Relaxed structures: Ta3ReSe8

One point defect at a time was put into Ta3ReSe8: Se vacancy (site 1 of 4); Se vacancy (site 3 of 4); Re-on-Ta antisite (site 2 of 2). The perfect cell has 24 atoms. Its lattice was held, and the atoms relaxed.

Ta3ReSe8 (Imm2), relaxed in rVV10:
{"group": "Imm2", "cell": {"a": 3.45, "b": 25.89, "c": 5.967}, "sites": [["Re", "2b", 0, 0.5, 0.0003], ["Se", "4d", 0, 0.0637, 0.3364], ["Se", "4d", 0, 0.1844, 0.6648], ["Se", "4d", 0, 0.3163, 0.6662], ["Se", "4d", 0, 0.4347, 0.3249], ["Ta", "2a", 0, 0, 0.9974], ["Ta", "4d", 0, 0.2497, 0.999]]}

A neutral Se vacancy (site 1 of 4) in Ta3ReSe8 (Imm2), 24-atom cell, relaxed in r2SCAN+rVV10:
23
Lattice="3.3972 0 -5.8806 3.3972 0 5.8806 -1.6986 -12.9498 -2.9403" pbc="T T T"
Ta 1.701 -12.931 -8.801
Se 1.703 -11.326 -6.825
Ta 3.34 -6.486 -5.861
Se 1.688 -8.198 -4.91
Se 1.688 -4.768 -4.904
Se -0.023 -11.282 -3.981
Se 3.426 -11.281 -3.981
Se 3.401 -1.586 -3.852
Ta 1.741 -6.495 -2.991
Ta 1.701 -12.932 -2.913
Ta 5.048 -6.501 -2.927
Se 0.01 -8.15 -1.971
Se 3.381 -8.204 -1.961
Se 0.005 -4.855 -1.98
Se 3.387 -4.801 -1.97
Se 1.727 -1.631 -1.039
Se 5.072 -1.631 -1.039
Re 0.066 -12.938 -0.014
Re 3.338 -12.938 -0.015
Ta 3.451 -6.485 -0.03
Se 1.703 -8.136 0.953
Se 1.703 -4.84 0.966
Se 3.4 -1.602 1.971

A neutral Se vacancy (site 1 of 4) in Ta3ReSe8 (Imm2), 24-atom cell, relaxed in rVV10:
23
Lattice="3.4495 0 -5.9675 3.4495 0 5.9675 -1.7248 -12.9451 -2.9837" pbc="T T T"
Ta 1.724 -12.92 -8.931
Se 1.725 -11.286 -6.923
Se 1.727 -8.138 -4.988
Se 1.728 -4.817 -4.983
Se -0.023 -11.242 -4.037
Se 3.471 -11.241 -4.036
Se 3.449 -1.606 -3.911
Ta 1.725 -12.925 -2.943
Ta 1.712 -6.492 -2.934
Se -0.004 -8.238 -1.999
Se 3.454 -8.221 -2.003
Se -0.013 -4.768 -2.012
Se 3.463 -4.788 -2.014
Se 1.751 -1.652 -1.049
Se 5.147 -1.652 -1.048
Ta 0.052 -6.481 -0.052
Re 0.081 -12.927 -0.022
Re 3.369 -12.927 -0.023
Ta 3.398 -6.484 -0.035
Se 1.722 -8.213 0.98
Se 1.722 -4.762 0.997
Se 3.449 -1.649 1.997
Ta 1.74 -6.506 2.971

A neutral Se vacancy (site 3 of 4) in Ta3ReSe8 (Imm2), 24-atom cell, relaxed in r2SCAN+rVV10:
23
Lattice="3.3972 0 -5.8806 3.3972 0 5.8806 -1.6986 -12.9498 -2.9403" pbc="T T T"
Se 1.696 -11.331 -6.841
Ta 3.185 -6.531 -6.009
Re 3.396 -12.942 -5.88
Se 1.698 -8.261 -4.895
Se 1.698 -4.779 -4.878
Se -0.007 -11.281 -3.981
Se 3.406 -11.277 -3.978
Se 3.403 -1.617 -3.902
Ta 1.699 -12.93 -2.951
Ta 1.698 -6.528 -2.948
Re 1.7 -0.001 -2.94
Ta 5.095 -6.543 -2.702
Se 0.013 -8.277 -1.97
Se 3.383 -8.277 -1.97
Se 0.022 -4.793 -1.986
Se 3.374 -4.794 -1.985
Se 1.703 -1.654 -1.026
Se 5.092 -1.65 -1.032
Se 1.701 -11.322 -0.95
Ta 3.609 -6.531 -0.128
Se 1.698 -7.718 0.971
Se 3.392 -1.609 1.975
Ta 1.699 -12.945 2.93

A neutral Se vacancy (site 3 of 4) in Ta3ReSe8 (Imm2), 24-atom cell, relaxed in rVV10:
23
Lattice="3.4495 0 -5.9675 3.4495 0 5.9675 -1.7248 -12.9451 -2.9837" pbc="T T T"
Se 1.72 -11.303 -6.947
Ta 3.227 -6.519 -6.098
Re 3.448 -12.941 -5.968
Se 1.724 -8.286 -4.964
Se 1.724 -4.736 -4.944
Se -0.008 -11.251 -4.039
Se 3.46 -11.244 -4.036
Se 3.457 -1.655 -3.965
Ta 1.727 -12.928 -2.999
Ta 1.724 -6.524 -2.989
Re 1.726 -0.009 -2.984
Ta 5.174 -6.534 -2.733
Se 0.015 -8.304 -1.998
Se 3.433 -8.303 -1.998
Se 0.025 -4.753 -2.016
Se 3.423 -4.754 -2.016
Se 1.728 -11.291 -0.966
Se 1.731 -1.689 -1.037
Se 5.171 -1.684 -1.045
Ta 3.671 -6.52 -0.131
Se 1.724 -7.713 0.987
Se 3.442 -1.645 1.998
Ta 3.45 0 5.953

A neutral Re-on-Ta antisite (site 2 of 2) in Ta3ReSe8 (Imm2), 24-atom cell, relaxed in r2SCAN+rVV10:
24
Lattice="3.3972 0 -5.8806 3.3972 0 5.8806 -1.6986 -12.9498 -2.9403" pbc="T T T"
Se 1.699 -11.333 -6.843
Ta 3.327 -6.471 -5.844
Se 1.699 -8.209 -4.909
Se 1.699 -4.727 -4.901
Se -0.001 -11.292 -3.975
Se 3.398 -11.289 -3.974
Se 3.398 -1.618 -3.901
Ta 1.698 -6.48 -3.026
Se -0.015 -8.106 -1.973
Se 3.412 -8.106 -1.973
Se -0.015 -4.856 -1.975
Se 3.412 -4.856 -1.975
Se 1.698 -11.328 -0.962
Se 1.699 -1.664 -1.036
Se 5.095 -1.661 -1.036
Ta 3.468 -6.471 0.036
Ta 3.398 0 -0.012
Se 1.699 -8.093 0.988
Se 1.699 -4.842 0.996
Se 3.396 -1.617 1.979
Re 1.699 -6.478 2.935
Re 1.699 0.001 2.941
Re 5.095 0 2.939
Ta 3.396 -0.002 5.867

A neutral Re-on-Ta antisite (site 2 of 2) in Ta3ReSe8 (Imm2), 24-atom cell, relaxed in rVV10:
24
Lattice="3.4495 0 -5.9675 3.4495 0 5.9675 -1.7248 -12.9451 -2.9837" pbc="T T T"
Se 1.724 -11.3 -6.949
Ta 3.381 -6.467 -5.928
Se 1.725 -8.234 -4.979
Se 1.725 -4.694 -4.97
Se -0.002 -11.257 -4.033
Se 3.451 -11.256 -4.033
Se 3.45 -1.647 -3.963
Ta 1.725 -6.479 -3.065
Se -0.013 -8.136 -1.997
Se 3.463 -8.136 -1.997
Se -0.013 -4.824 -2
Se 3.462 -4.824 -2
Se 1.725 -1.696 -1.051
Se 5.174 -1.691 -1.052
Se 1.725 -11.291 -0.984
Re 0.004 -12.944 -0.004
Ta 3.519 -6.467 0.039
Ta 3.449 0 -0.018
Se 1.725 -8.12 1.003
Se 1.725 -4.807 1.012
Se 3.449 -1.649 2.001
Re 1.725 -6.477 2.982
Re 5.17 0 2.98
Ta 3.45 -0.003 5.948
